Relaxed structures from a DFT study of an O vacancy holding one H in amorphous InGaZnO4

They can include metastable forms and reference structures, such as a clean host or a free molecule. Learned potentials proposed many of the starting structures, and made any amorphous part.

A periodic cell (Ga24HIn24O95Zn24, charge +1), relaxed in r2SCAN:
168
Lattice="12.9211 0 0 0 12.9211 0 0 0 12.9211" pbc="T T T"
Zn 11.932 5.237 0.065
O 3.619 12.296 0.063
Ga 8.883 6.838 0.163
O 9.072 11.482 0.235
O 8.359 3.684 0.299
In 3.711 4.694 0.497
O 2.859 6.738 0.491
Ga 10 0.071 0.61
O 5.952 7.875 0.629
Ga 4.119 8.165 0.803
O 1.239 11.274 0.833
O 11.435 9.707 1.013
O 5.812 4.867 1.122
O 6.451 1.497 1.16
O 3.453 2.487 1.301
In 7.445 9.771 1.281
O 9.626 1.654 1.456
In 12.11 7.821 1.486
Ga 12.499 11.073 1.513
Ga 7.939 2.457 1.645
O 0.528 2.573 1.617
O 12.91 5.871 1.562
O 11.494 12.648 1.62
O 3.677 9.707 1.651
O 8.14 6.522 1.86
Ga 6.233 6.48 2.002
In 2.913 11.57 2.037
In 11.427 2.71 2.091
Zn 1.688 6.523 2.329
Zn 4.91 1.516 2.374
Ga 2.045 3.185 2.394
O 2.858 4.863 2.427
O 4.507 7.281 2.598
O 0.933 8.433 2.607
O 10.779 4.452 2.913
O 6.111 10.047 2.854
O 8.783 9.933 2.951
O 3.73 0.15 3.128
Zn 9.397 5.731 3.104
O 10.77 7.321 3.179
O 8.128 2.926 3.376
O 12.575 10.961 3.375
Zn 12.22 5.452 3.691
In 4.208 9.178 3.661
O 4.992 2.83 3.761
O 6.202 5.9 3.92
Ga 9.827 8.714 3.886
In 11.317 12.59 3.856
O 11.563 1.774 3.982
Zn 3.977 5.953 3.959
Ga 0.857 9.692 3.953
O 2.519 10.61 3.998
O 9.181 0.19 4.069
O 1.931 2.732 4.145
O 1.025 6.056 4.206
Ga 7.233 9.742 4.268
Zn 9.598 2.127 4.401
In 6.66 3.884 4.389
O 8.16 8.182 4.684
Ga 3.589 3.002 4.93
O 8.63 5.325 4.962
In 2.932 12.726 5.018
O 3.326 7.655 5.101
O 0.907 0.222 5.152
Ga 7.379 6.671 5.198
O 5.504 9.415 5.321
O 10.616 9.515 5.337
Ga 7.87 12.751 5.251
In 0.228 2.422 5.363
Ga 1.544 7.243 5.446
O 6.11 0.166 5.487
O 12.02 4.326 5.511
O 3.884 4.737 5.457
O 0.565 8.812 5.608
O 7.761 10.888 5.655
O 11.268 12.357 5.913
O 3.597 1.577 6.107
O 9.546 2.729 6.219
O 6.395 3.447 6.364
In 10.096 4.737 6.436
In 9.778 11.071 6.494
Zn 4.673 8.003 6.573
In 5.618 11.164 6.632
O 3.561 11.602 6.635
Ga 12.902 12.617 6.681
O 6.482 6.875 6.796
In 11.758 8.567 6.879
In 5.702 1.593 7.016
O 1.585 3.572 6.992
O 10.555 6.851 6.98
O 8.643 12.877 7.007
Zn 0.075 4.919 7.077
O 1.267 6.461 7.156
O 0.046 1.451 7.285
In 3.029 5.102 7.28
Zn 6.673 4.999 7.441
Ga 9.099 1.657 7.588
Zn 2.304 10.701 7.682
O 0.477 11.166 7.653
Zn 2.372 1.95 7.782
O 3.898 6.866 7.991
O 5.407 9.584 8.032
O 8.626 5.156 8.067
O 10.72 10.108 8.054
O 5.798 12.591 8.229
O 11.534 4.306 8.271
Ga 9.349 6.86 8.404
Zn 6.633 8.142 8.392
O 4.374 2.036 8.561
O 7.545 1.994 8.579
Zn 12.086 2.428 8.64
Zn 1.695 7.679 8.722
O 8.43 8.39 8.825
O 10.361 1.561 8.911
O 12.727 8.358 8.938
O 2.703 9.298 8.882
O 2.154 0.517 9.136
O 6.015 4.879 9.214
Zn 7.372 0.109 9.266
O 3.146 4.395 9.284
In 12.412 10.444 9.432
Zn 9.42 9.878 9.516
In 4.204 0.139 9.554
Zn 7.875 3.776 9.599
Ga 4.371 9.512 9.608
H 0.34 2.947 9.836
Ga 10.946 4.848 9.937
In 4.437 6.244 9.933
O 10.301 6.566 9.935
O 8.944 11.85 9.918
O 11.975 12.533 9.902
In 4.858 3.328 10.119
Ga 10.295 0.243 10.169
O 5.515 8.081 10.204
Ga 0.817 0.037 10.312
In 1.422 4.536 10.437
O 2.203 6.606 10.404
O 4.136 11.142 10.495
O 9.62 3.775 10.59
O 1.09 11.146 10.617
O 10.875 9.604 10.817
In 11.776 7.639 10.892
O 12.444 5.345 10.984
O 6.559 12.876 11.111
O 4.38 1.555 11.246
O 6.734 3.171 11.23
O 4.755 4.977 11.618
Zn 7.912 11.582 11.631
O 9.948 1.012 11.84
Zn 6.734 8.129 11.762
O 0.968 0.996 11.869
O 7.627 6.203 11.873
Ga 1.979 7.529 11.981
O 3.308 8.856 11.968
In 2.403 10.707 12.064
Zn 5.236 11.642 12.105
Zn 6.246 1.525 12.169
Ga 9.715 2.893 12.194
O 2.037 3.677 12.224
O 0.3 8.078 12.3
O 6.568 10.325 12.345
Ga 6.762 4.663 12.408
In 2.854 1.394 12.592
Zn 0.306 2.663 12.594
Zn 10.119 9.853 12.594
O 8.566 8.652 12.747
O 11.407 3.341 12.883
O 10.713 6.803 12.866

A periodic cell (Ga24HIn24O95Zn24, charge +1), relaxed in HSE06:
168
Lattice="12.9211 0 0 0 12.9211 0 0 0 12.9211" pbc="T T T"
Zn 11.927 5.255 0.055
O 3.612 12.279 0.059
Ga 8.874 6.846 0.171
O 9.101 11.498 0.224
O 8.353 3.659 0.291
In 3.698 4.702 0.483
O 2.861 6.741 0.491
Ga 10.021 0.083 0.604
O 5.937 7.874 0.638
Ga 4.11 8.165 0.823
O 1.246 11.269 0.844
O 11.46 9.703 0.995
O 5.791 4.873 1.101
O 6.455 1.497 1.167
O 3.44 2.467 1.294
In 7.426 9.759 1.291
O 9.641 1.653 1.467
In 12.095 7.821 1.493
Ga 12.505 11.067 1.52
Ga 7.949 2.444 1.649
O 0.521 2.579 1.622
O 12.889 5.884 1.567
O 11.502 12.64 1.618
O 3.676 9.694 1.686
O 8.127 6.5 1.855
Ga 6.225 6.468 2.002
In 2.916 11.55 2.042
In 11.431 2.725 2.091
Zn 1.669 6.519 2.324
Zn 4.904 1.51 2.379
Ga 2.046 3.177 2.388
O 2.849 4.855 2.406
O 4.516 7.274 2.614
O 0.905 8.434 2.613
O 10.781 4.447 2.919
O 8.769 9.93 2.947
O 6.106 10.04 2.858
O 3.731 0.123 3.128
Zn 9.396 5.728 3.108
O 10.748 7.332 3.166
O 8.118 2.93 3.375
O 12.566 10.966 3.377
Zn 12.22 5.455 3.697
In 4.206 9.174 3.677
O 4.974 2.827 3.766
In 11.304 12.602 3.831
O 6.21 5.867 3.918
Ga 9.803 8.711 3.884
O 11.568 1.773 3.971
Zn 3.971 5.942 3.963
Ga 0.845 9.694 3.953
O 2.509 10.598 3.996
O 9.182 0.199 4.075
O 1.923 2.742 4.143
O 1.028 6.067 4.21
Ga 7.224 9.746 4.271
Zn 9.6 2.136 4.406
In 6.643 3.861 4.388
O 8.131 8.173 4.656
Ga 3.575 3.003 4.938
O 8.649 5.334 4.975
In 2.939 12.729 5.014
O 3.322 7.66 5.104
O 0.933 0.233 5.157
Ga 7.379 6.657 5.189
O 5.496 9.434 5.323
O 10.589 9.485 5.348
Ga 7.882 12.744 5.259
In 0.225 2.421 5.352
Ga 1.542 7.251 5.449
O 6.13 0.167 5.515
O 12.017 4.319 5.513
O 3.867 4.733 5.468
O 0.547 8.808 5.607
O 7.77 10.887 5.65
O 11.289 12.316 5.87
O 3.606 1.577 6.106
O 9.548 2.73 6.229
O 6.394 3.442 6.359
In 10.098 4.734 6.443
In 9.792 11.066 6.475
Zn 4.679 7.997 6.57
In 5.615 11.174 6.634
O 3.567 11.597 6.612
Ga 12.901 12.623 6.658
O 6.491 6.874 6.786
In 11.748 8.566 6.879
In 5.704 1.597 7.022
O 1.592 3.571 6.993
O 10.573 6.846 6.995
O 8.678 12.867 6.996
Zn 0.08 4.914 7.069
O 1.275 6.463 7.156
O 0.009 1.457 7.25
In 3.02 5.106 7.286
Zn 6.68 4.998 7.443
Ga 9.111 1.645 7.589
Zn 2.297 10.713 7.666
O 0.479 11.2 7.665
Zn 2.393 1.961 7.787
O 3.918 6.845 7.988
O 5.437 9.594 8.027
O 10.727 10.119 8.041
O 8.635 5.16 8.067
O 5.788 12.596 8.234
O 11.539 4.311 8.274
Ga 9.364 6.853 8.409
Zn 6.65 8.145 8.385
O 4.39 2.039 8.568
O 7.558 1.981 8.573
Zn 12.08 2.432 8.623
Zn 1.688 7.689 8.73
O 8.446 8.381 8.826
O 2.727 9.294 8.839
O 10.363 1.551 8.917
O 12.724 8.38 8.935
O 2.161 0.522 9.135
O 6.01 4.87 9.211
Zn 7.361 0.108 9.28
O 3.135 4.395 9.283
In 12.409 10.455 9.426
Zn 9.431 9.886 9.506
In 4.203 0.149 9.556
Zn 7.878 3.765 9.604
Ga 4.382 9.522 9.579
H 0.356 2.956 9.845
Ga 10.959 4.849 9.938
In 4.442 6.243 9.924
O 10.324 6.566 9.933
O 8.942 11.858 9.93
O 11.979 12.531 9.927
In 4.848 3.338 10.121
Ga 10.298 0.241 10.177
O 5.5 8.086 10.2
Ga 0.826 0.036 10.308
O 2.214 6.616 10.406
In 1.434 4.547 10.451
O 4.136 11.145 10.475
O 9.631 3.782 10.591
O 1.095 11.146 10.609
O 10.878 9.606 10.814
In 11.773 7.652 10.889
O 12.456 5.34 10.98
O 6.555 12.881 11.126
O 4.371 1.559 11.241
O 6.716 3.183 11.23
O 4.73 4.981 11.604
Zn 7.912 11.602 11.656
O 9.963 1.025 11.843
Zn 6.716 8.13 11.775
O 0.994 0.998 11.86
O 7.619 6.206 11.886
Ga 1.982 7.533 11.984
O 3.282 8.877 12.004
In 2.388 10.717 12.066
Zn 5.232 11.627 12.085
Zn 6.242 1.537 12.173
Ga 9.728 2.902 12.193
O 2.033 3.691 12.231
O 0.294 8.046 12.288
Ga 6.762 4.663 12.41
O 6.576 10.332 12.365
In 2.865 1.374 12.594
Zn 0.315 2.657 12.599
Zn 10.118 9.852 12.603
O 8.557 8.657 12.771
O 11.411 3.348 12.888
O 10.699 6.811 12.866

A periodic cell (Ga24HIn24O95Zn24, charge -1), relaxed in r2SCAN:
168
Lattice="12.9211 0 0 0 12.9211 0 0 0 12.9211" pbc="T T T"
Zn 11.974 5.125 0.107
O 3.54 12.369 0.079
Ga 8.9 6.837 0.189
O 9.056 11.475 0.211
O 8.334 3.696 0.315
In 3.75 4.767 0.485
O 2.883 6.813 0.522
Ga 9.98 0.067 0.59
O 5.989 7.905 0.641
Ga 4.156 8.227 0.835
O 1.202 11.241 0.831
O 11.397 9.684 1.026
O 6.46 1.457 1.198
O 5.837 4.883 1.153
O 3.533 2.578 1.284
In 7.43 9.764 1.284
O 9.648 1.669 1.411
O 0.762 2.471 1.454
In 12.101 7.786 1.476
Ga 12.466 11.055 1.505
Ga 7.947 2.441 1.637
O 0 5.838 1.577
O 11.484 12.651 1.593
O 3.707 9.754 1.705
In 11.676 2.584 1.931
O 8.178 6.503 1.889
Ga 6.268 6.486 2.028
In 2.88 11.616 2.014
Zn 1.691 6.547 2.308
Zn 4.881 1.535 2.364
Ga 2.104 3.223 2.397
O 2.899 4.919 2.437
O 4.577 7.32 2.617
O 0.909 8.458 2.585
O 10.861 4.288 2.864
O 8.793 9.876 2.934
O 6.127 10.078 2.882
O 3.712 0.171 3.136
Zn 9.473 5.606 3.063
O 10.774 7.255 3.172
O 8.138 2.953 3.351
O 12.564 10.987 3.367
Zn 12.255 5.351 3.697
In 4.209 9.225 3.689
O 4.973 2.831 3.778
In 11.305 12.606 3.848
O 11.65 1.768 3.912
O 6.234 5.877 3.934
Zn 3.986 5.965 3.941
Ga 9.828 8.649 3.874
Ga 0.843 9.71 3.939
O 9.198 0.234 4.029
O 2.489 10.647 3.987
O 1.942 2.764 4.148
O 1.031 6.07 4.159
Zn 9.701 2.215 4.278
Ga 7.25 9.722 4.274
In 6.655 3.854 4.386
O 8.169 8.164 4.702
O 8.704 5.302 4.935
Ga 3.583 3.028 4.969
In 2.937 12.738 5.026
O 3.326 7.686 5.053
Ga 7.437 6.622 5.196
Ga 7.904 12.765 5.224
O 0.937 0.281 5.253
O 5.515 9.419 5.349
O 10.622 9.47 5.316
In 0.253 2.44 5.419
Ga 1.545 7.249 5.403
O 6.146 0.176 5.501
O 3.885 4.774 5.466
O 12.087 4.343 5.574
O 0.552 8.815 5.575
O 7.788 10.892 5.617
O 11.28 12.311 5.892
O 3.649 1.575 6.118
O 9.514 2.698 6.141
O 6.365 3.458 6.362
In 10.125 4.687 6.461
Zn 4.69 7.984 6.526
In 9.789 11.033 6.475
In 5.636 11.196 6.642
O 3.575 11.57 6.597
Ga 12.863 12.666 6.737
O 6.504 6.87 6.773
O 1.669 3.498 6.946
In 11.769 8.52 6.863
O 10.562 6.826 6.981
O 8.656 12.844 6.978
In 5.709 1.599 7.053
O 1.311 6.494 7.088
O 12.806 1.492 7.337
Zn 0.103 4.837 7.261
In 3.014 5.123 7.295
Zn 6.663 4.998 7.446
Ga 9.086 1.64 7.529
O 0.46 11.196 7.678
Zn 2.446 1.933 7.799
Zn 2.307 10.814 7.753
O 8.61 5.142 8.019
O 3.946 6.901 7.961
O 10.696 10.052 8.042
O 5.503 9.66 8.078
O 5.764 12.616 8.25
O 11.385 4.181 8.26
Zn 6.648 8.153 8.348
Ga 9.362 6.809 8.409
O 7.522 1.982 8.53
O 4.384 2.048 8.622
Zn 1.744 7.7 8.683
O 8.434 8.332 8.847
O 2.759 9.332 8.845
O 10.259 1.465 8.894
Zn 12.038 2.348 8.878
H 0.705 5.044 8.874
O 12.748 8.317 8.919
O 2.172 0.435 9.052
O 6.089 4.859 9.246
Zn 7.343 0.127 9.278
O 3.281 4.499 9.292
In 12.391 10.365 9.425
Zn 9.398 9.84 9.52
Zn 7.837 3.755 9.604
Ga 4.411 9.564 9.605
In 4.229 0.195 9.681
In 4.504 6.278 9.909
O 10.314 6.491 9.925
O 8.86 11.791 9.934
O 11.902 12.408 9.901
Ga 10.958 4.754 9.967
Ga 10.236 0.167 10.147
In 4.822 3.361 10.197
O 5.543 8.122 10.211
Ga 0.777 12.914 10.194
In 1.468 4.733 10.438
O 2.319 6.753 10.429
O 1.095 11.112 10.545
O 4.138 11.169 10.525
O 9.539 3.766 10.614
O 10.858 9.526 10.814
In 11.771 7.554 10.922
O 6.452 0.007 11.107
O 12.38 5.357 11.097
O 4.205 1.626 11.348
Zn 12.542 2.431 11.298
O 6.683 3.133 11.282
O 4.872 5.102 11.645
Zn 7.824 11.632 11.654
O 0.829 0.951 11.765
O 9.917 0.977 11.811
Zn 6.754 8.072 11.756
O 7.658 6.201 11.892
Ga 2.018 7.631 12.009
O 3.326 8.961 12.039
In 2.388 10.808 12.041
O 2.227 3.841 12.116
Zn 6.058 1.535 12.242
Ga 9.66 2.872 12.213
Zn 5.16 11.677 12.216
O 0.302 8.078 12.308
Ga 6.753 4.674 12.409
O 6.519 10.396 12.414
In 2.497 1.725 12.638
Zn 10.105 9.846 12.578
O 8.548 8.649 12.734
O 11.419 3.231 12.787
O 10.721 6.769 12.913

A periodic cell (Ga24HIn24O95Zn24, charge -1), relaxed in HSE06:
168
Lattice="12.9211 0 0 0 12.9211 0 0 0 12.9211" pbc="T T T"
Zn 11.966 5.141 0.105
O 3.555 12.331 0.077
Ga 8.893 6.842 0.196
O 9.084 11.489 0.201
O 8.32 3.669 0.307
In 3.742 4.777 0.477
O 2.89 6.815 0.517
Ga 9.996 0.078 0.59
O 5.977 7.903 0.651
O 1.213 11.24 0.844
Ga 4.15 8.223 0.853
O 11.424 9.685 1.009
O 5.817 4.889 1.136
O 6.455 1.464 1.203
O 3.502 2.566 1.279
In 7.415 9.751 1.293
O 9.649 1.659 1.438
O 0.721 2.521 1.464
In 12.088 7.792 1.484
Ga 12.477 11.054 1.514
Ga 7.95 2.43 1.643
O 12.906 5.861 1.577
O 11.487 12.64 1.596
O 3.698 9.73 1.741
In 11.653 2.611 1.945
O 8.166 6.486 1.883
Ga 6.262 6.474 2.029
In 2.894 11.596 2.013
Zn 1.675 6.549 2.305
Zn 4.863 1.531 2.36
Ga 2.086 3.227 2.391
O 2.888 4.917 2.418
O 4.588 7.308 2.634
O 0.885 8.46 2.595
O 10.865 4.308 2.863
O 8.779 9.883 2.93
O 6.121 10.069 2.883
O 3.712 0.145 3.136
Zn 9.473 5.619 3.076
O 10.754 7.28 3.157
O 8.123 2.959 3.354
O 12.556 10.99 3.372
Zn 12.262 5.355 3.703
In 4.205 9.216 3.704
O 4.946 2.829 3.776
In 11.296 12.616 3.827
O 11.64 1.767 3.911
O 6.246 5.845 3.934
Zn 3.975 5.949 3.941
Ga 9.806 8.658 3.871
Ga 0.836 9.714 3.942
O 9.194 0.23 4.04
O 2.483 10.639 3.989
O 1.927 2.776 4.145
O 1.036 6.08 4.166
Zn 9.682 2.206 4.296
Ga 7.238 9.727 4.275
In 6.627 3.829 4.381
O 8.14 8.157 4.666
Ga 3.561 3.027 4.974
O 8.733 5.319 4.95
In 2.939 12.736 5.02
O 3.323 7.687 5.055
Ga 7.443 6.609 5.186
Ga 7.908 12.75 5.234
O 0.957 0.293 5.259
O 10.596 9.447 5.328
In 0.246 2.437 5.409
Ga 1.545 7.256 5.411
O 5.505 9.436 5.35
O 6.158 0.168 5.529
O 3.872 4.765 5.476
O 12.081 4.334 5.569
O 0.539 8.812 5.579
O 7.797 10.885 5.616
O 11.301 12.276 5.854
O 3.655 1.573 6.113
O 9.515 2.7 6.157
O 6.367 3.449 6.354
In 10.131 4.684 6.469
Zn 4.698 7.968 6.517
In 9.803 11.032 6.459
In 5.624 11.201 6.647
O 3.573 11.572 6.583
Ga 12.861 12.673 6.717
O 6.519 6.869 6.761
O 1.675 3.498 6.944
In 11.759 8.524 6.865
O 10.585 6.824 6.995
O 8.685 12.834 6.966
In 5.71 1.6 7.056
O 1.324 6.493 7.092
Zn 0.11 4.831 7.244
O 12.773 1.496 7.304
In 3.011 5.123 7.301
Zn 6.676 4.996 7.441
Ga 9.091 1.626 7.532
Zn 2.296 10.802 7.727
O 0.461 11.232 7.695
Zn 2.465 1.942 7.798
O 8.621 5.148 8.016
O 3.977 6.875 7.956
O 10.707 10.069 8.031
O 5.535 9.667 8.075
O 11.397 4.193 8.261
Zn 6.669 8.154 8.34
O 5.752 12.619 8.255
Ga 9.381 6.804 8.412
O 7.526 1.968 8.522
O 4.398 2.048 8.623
Zn 1.732 7.705 8.695
O 8.454 8.326 8.842
O 2.783 9.32 8.802
O 10.255 1.453 8.899
Zn 12.031 2.348 8.864
H 0.722 5.029 8.886
O 12.746 8.341 8.914
O 2.173 0.462 9.072
O 6.093 4.85 9.239
Zn 7.33 0.121 9.291
O 3.288 4.499 9.291
In 12.391 10.378 9.426
Zn 9.414 9.844 9.509
Zn 7.841 3.75 9.601
Ga 4.422 9.566 9.576
In 4.218 0.199 9.674
In 4.515 6.272 9.899
O 10.337 6.492 9.923
O 8.863 11.798 9.941
O 11.904 12.406 9.937
Ga 10.978 4.757 9.968
Ga 10.239 0.169 10.159
In 4.826 3.365 10.188
O 5.533 8.122 10.205
Ga 0.781 12.915 10.2
In 1.484 4.754 10.442
O 2.334 6.763 10.432
O 1.103 11.114 10.541
O 4.14 11.167 10.497
O 9.549 3.776 10.607
O 10.863 9.524 10.812
In 11.769 7.561 10.926
O 6.46 0.002 11.125
O 12.393 5.359 11.097
O 4.21 1.625 11.334
Zn 12.538 2.42 11.333
O 6.672 3.142 11.277
O 4.863 5.099 11.634
Zn 7.835 11.638 11.67
O 0.856 0.945 11.775
O 9.923 0.992 11.818
Zn 6.739 8.079 11.768
O 7.649 6.205 11.905
Ga 2.023 7.639 12.011
In 2.378 10.82 12.045
O 2.236 3.85 12.107
O 3.306 8.981 12.071
Zn 6.066 1.541 12.241
Ga 9.658 2.885 12.202
Zn 5.166 11.65 12.183
O 0.304 8.059 12.293
Ga 6.744 4.677 12.405
O 6.538 10.384 12.421
In 2.514 1.747 12.606
Zn 10.108 9.843 12.587
O 11.397 3.246 12.803
O 8.546 8.651 12.759
O 10.711 6.779 12.911

A periodic cell (Ga24HIn24O95Zn24, charge +1), relaxed in r2SCAN:
168
Lattice="12.9211 0 0 0 12.9211 0 0 0 12.9211" pbc="T T T"
O 3.598 12.311 0.049
Zn 11.931 5.264 0.06
Ga 8.871 6.843 0.17
O 9.066 11.488 0.231
O 8.345 3.685 0.323
In 3.687 4.685 0.48
O 2.832 6.718 0.498
Ga 9.997 0.074 0.622
O 5.931 7.863 0.617
Ga 4.094 8.156 0.786
O 1.239 11.269 0.815
O 11.421 9.719 1.017
O 5.793 4.853 1.139
O 6.446 1.454 1.166
O 3.432 2.479 1.319
In 7.455 9.761 1.282
O 9.622 1.651 1.478
In 12.114 7.834 1.472
Ga 12.5 11.081 1.496
Ga 7.922 2.436 1.641
O 0.53 2.602 1.584
O 12.869 5.862 1.597
O 3.699 9.729 1.612
O 11.499 12.654 1.62
O 8.117 6.545 1.868
Ga 6.204 6.479 1.99
In 2.913 11.585 2.014
In 11.436 2.728 2.078
Zn 1.675 6.51 2.319
Zn 4.899 1.515 2.366
Ga 2.031 3.187 2.414
O 2.853 4.861 2.438
O 4.482 7.288 2.583
O 0.943 8.436 2.584
O 6.126 10.032 2.852
O 10.747 4.409 3.01
O 8.79 9.892 2.955
O 3.712 0.16 3.127
Zn 9.386 5.724 3.061
O 10.78 7.3 3.189
O 8.087 2.878 3.379
O 12.607 10.978 3.361
In 4.221 9.181 3.635
O 4.977 2.847 3.741
Zn 12.188 5.498 3.687
Zn 3.958 5.942 3.948
O 6.159 5.901 3.913
Ga 9.835 8.688 3.903
Ga 0.886 9.702 3.918
In 11.345 12.589 3.859
O 11.57 1.778 3.974
O 2.544 10.615 3.971
O 9.199 0.143 4.053
O 1.897 2.758 4.182
O 1.003 6.072 4.204
Zn 9.587 2.083 4.335
Ga 7.245 9.722 4.269
In 6.647 3.886 4.376
O 8.176 8.17 4.732
Ga 3.591 2.988 4.917
O 8.587 5.321 4.906
In 2.922 12.698 5.009
O 3.342 7.646 5.089
O 0.915 0.252 5.206
Ga 7.334 6.67 5.184
Ga 7.88 12.738 5.232
O 5.506 9.416 5.307
O 10.627 9.518 5.339
In 0.172 2.46 5.387
Ga 1.562 7.257 5.423
O 6.13 0.174 5.473
O 3.811 4.727 5.463
O 12.024 4.376 5.601
O 0.617 8.846 5.578
O 7.764 10.881 5.643
O 11.27 12.354 5.915
O 3.651 1.556 6.083
O 9.53 2.645 6.174
In 10.013 4.647 6.331
O 6.383 3.465 6.357
In 9.771 11.067 6.489
Zn 4.672 8.032 6.574
In 5.625 11.157 6.621
O 3.571 11.601 6.63
Ga 12.885 12.64 6.715
O 6.433 6.864 6.776
In 11.863 8.716 6.878
In 5.763 1.584 7.02
O 10.875 6.825 6.995
O 8.637 12.852 7.011
O 1.697 3.442 7.05
Zn 12.531 5.516 7.134
O 1.269 6.479 7.147
O 12.908 1.487 7.311
In 3.028 5.169 7.285
Zn 6.699 5.006 7.447
Ga 9.106 1.624 7.588
O 0.464 11.161 7.654
Zn 2.578 1.763 7.773
H 1.093 3.542 7.814
Zn 2.32 10.811 7.78
O 8.677 5.255 7.899
O 3.881 6.932 8.009
O 5.446 9.573 8.024
O 10.756 10.162 8.057
O 5.836 12.559 8.217
O 11.467 4.333 8.317
Ga 9.478 6.89 8.293
Zn 6.685 8.124 8.366
O 4.445 1.976 8.59
O 7.547 1.98 8.562
Zn 12.018 2.492 8.632
O 8.52 8.429 8.6
Zn 1.742 7.703 8.757
O 10.334 1.567 8.938
O 12.763 8.384 8.947
O 2.723 9.344 8.905
O 2.234 0.37 9.105
Zn 7.413 0.067 9.237
O 3.268 4.437 9.237
O 6.123 4.854 9.244
Zn 9.437 9.865 9.492
In 12.42 10.455 9.472
In 4.322 0.098 9.642
Zn 7.832 3.733 9.644
Ga 4.41 9.495 9.596
In 4.446 6.236 9.934
O 10.261 6.608 9.914
O 8.958 11.843 9.934
O 11.99 12.549 9.892
Ga 10.898 4.88 9.994
In 4.87 3.33 10.127
Ga 10.31 0.241 10.191
O 5.567 8.062 10.178
Ga 0.846 0.043 10.298
In 1.355 4.402 10.297
O 2.2 6.56 10.385
O 4.171 11.095 10.533
O 9.562 3.791 10.599
O 1.087 11.156 10.648
O 10.867 9.597 10.815
In 11.782 7.63 10.894
O 12.378 5.409 11.03
O 6.508 12.86 11.067
O 4.367 1.571 11.268
O 6.72 3.135 11.271
O 4.794 4.99 11.626
Zn 7.891 11.595 11.632
O 0.95 1.062 11.81
Zn 6.728 8.098 11.767
O 9.935 1.018 11.852
O 7.626 6.188 11.89
Ga 1.964 7.469 11.958
O 3.304 8.805 11.956
In 2.415 10.662 12.062
Zn 6.217 1.489 12.182
Ga 9.693 2.901 12.203
O 2.074 3.697 12.18
Zn 5.22 11.611 12.174
O 0.307 8.084 12.31
Ga 6.736 4.658 12.418
O 6.573 10.335 12.368
Zn 0.312 2.757 12.547
In 2.819 1.424 12.591
Zn 10.109 9.853 12.59
O 8.552 8.653 12.73
O 11.379 3.359 12.891
O 10.696 6.83 12.897
